Relaxed crystal structures

MnVF5 (C2/m), relaxed in r2SCAN+U:
{"group": "C2/m", "cell": {"a": 9.911, "b": 3.822, "c": 6.396, "beta": 128.31}, "sites": [["V", "2a", 0, 0, 0], ["Mn", "2d", 0, 0.5, 0.5], ["F", "2b", 0, 0.5, 0], ["F", "4i", 0.0219, 0, 0.3255], ["F", "4i", 0.2452, 0, 0.2101]]}

TiVF6 (R-3), relaxed in r2SCANh:
{"group": "R-3", "cell": {"a": 5.34, "c": 13.551}, "sites": [["Ti", "3a", 0, 0, 0], ["V", "3b", 0, 0, 0.5], ["F", "18f", 0.0854, 0.3199, 0.08]]}
